Relaxed structures: P42/nmc ZrO2(001) on Fm-3m MnS(100)

2 cells of ZrO2(001) on 1 of MnS(100), with [100] along [011]; the film is strained by +1.4% and +1.0% in the plane and −0.3% along its normal. The learned potential PET-MAD placed the film on the substrate, for up to three pairs of terminations. DFT then relaxed up to 6 Å on each side of the interface, with the rest of the substrate held and the rest of the film rigid, and the same atoms of each slab alone.

The strained slab of P42/nmc ZrO2(001) alone (28 O and 14 Zr atoms), relaxed in r2SCAN+rVV10:
42
Lattice="3.646 0 0 0 7.261 0 0 0 30.72" pbc="T T F"
O 3.158 3.027 6.598
O 0.108 6.657 6.612
Zr 1.29 3.026 7.492
Zr 1.986 6.657 7.524
O 1.6 1.208 8.4
O 1.6 4.845 8.4
O 3.643 3.026 9.256
O 3.407 6.657 9.261
Zr 0.176 1.2 10.19
Zr 0.177 4.851 10.19
O 1.977 1.219 11.166
O 1.977 4.844 11.167
O 0.171 3.033 11.788
O 0.183 6.662 11.778
Zr 1.999 3.022 12.779
Zr 1.999 6.652 12.779
O 2 1.206 13.807
O 2 4.837 13.807
O 0.177 3.022 14.348
O 0.177 6.652 14.348
Zr 0.176 1.206 15.377
Zr 0.176 4.837 15.377
O 1.999 1.206 16.401
O 1.999 4.837 16.401
O 0.176 3.022 16.941
O 0.176 6.652 16.941
Zr 1.999 3.022 17.965
Zr 1.999 6.652 17.965
O 2 1.207 18.959
O 2 4.838 18.959
O 0.168 3.021 19.586
O 0.168 6.651 19.586
Zr 0.15 1.206 20.577
Zr 0.15 4.837 20.577
O 1.977 1.214 21.526
O 1.977 4.844 21.526
O 0.151 3.03 22.286
O 0.151 6.661 22.286
Zr 1.974 3.026 23.197
Zr 1.974 6.656 23.197
O 1.973 1.213 24.131
O 1.973 4.843 24.131
